Relaxed point defects in Sr2LiBiSe (P63/mmc)

Each is one defect in a periodic cell, named by the atoms that it adds and removes. Nearby atoms may have rearranged, and its site needn't be the most stable one. Unless it was free, the lattice is the bulk crystal's, which may come from another functional.

One Se vacancy (Bi14Li14Se13Sr28), relaxed in r2SCAN:
69
Lattice="9.4213 8.159 0 2.3553 -12.2386 0 0 0 -15.6725" pbc="T T T"
Sr 2.356 -9.467 -13.966
Sr 9.376 -5.465 -13.966
Sr 4.711 -5.439 -13.965
Sr 2.4 -1.386 -13.966
Sr 7.071 -1.357 -13.963
Sr 4.711 2.714 -13.963
Sr 9.416 2.722 -13.963
Li 0 0 -11.889
Bi 9.421 -2.719 -11.769
Bi 2.356 1.359 -11.769
Bi 9.42 5.439 -11.769
Li 4.714 -8.159 -11.736
Bi 2.356 -6.799 -11.746
Bi 7.066 -6.798 -11.746
Li 2.354 -4.083 -11.736
Li 7.064 -4.077 -11.736
Bi 4.71 -2.721 -11.746
Li 4.714 0.001 -11.731
Li 9.419 0.002 -11.731
Bi 7.066 1.36 -11.741
Li 7.065 4.076 -11.731
Sr 2.356 -9.541 -9.548
Sr 4.711 -5.439 -9.531
Sr 9.44 -5.428 -9.548
Sr 7.069 -1.361 -9.529
Sr 2.336 -1.349 -9.548
Sr 4.708 2.717 -9.529
Sr 9.421 2.723 -9.529
Se 4.708 -8.165 -7.837
Se 2.352 -4.074 -7.837
Se 7.072 -4.079 -7.837
Se 0 0 -7.836
Se 4.704 0 -7.836
Se 9.425 -0.005 -7.836
Se 7.069 4.085 -7.836
Sr 2.356 -6.803 -6.144
Sr 7.069 -6.797 -6.144
Sr 4.707 -2.718 -6.144
Sr 9.441 -2.731 -6.124
Sr 2.336 1.348 -6.124
Sr 7.066 1.36 -6.142
Sr 9.421 5.462 -6.124
Bi 2.356 -9.518 -3.904
Li 4.712 -8.156 -3.941
Bi 4.711 -5.439 -3.931
Bi 9.42 -5.439 -3.904
Li 2.358 -4.082 -3.941
Li 7.063 -4.08 -3.941
Bi 2.355 -1.361 -3.904
Bi 7.067 -1.359 -3.927
Li 4.713 -0.003 -3.936
Li 9.423 0.003 -3.936
Bi 4.711 2.719 -3.927
Bi 9.42 2.72 -3.927
Li 7.062 4.079 -3.936
Li 0 0 -3.784
Sr 2.361 -6.802 -1.709
Sr 7.066 -6.793 -1.709
Sr 4.706 -2.723 -1.709
Sr 9.376 -2.693 -1.706
Sr 2.401 1.386 -1.706
Sr 7.066 1.36 -1.708
Sr 9.421 5.387 -1.706
Se 4.722 -8.145 0.002
Se 2.362 -4.096 0.002
Se 7.048 -4.077 0.002
Se 4.728 -0.003 -0.002
Se 9.415 0.017 -0.002
Se 7.055 4.066 -0.002
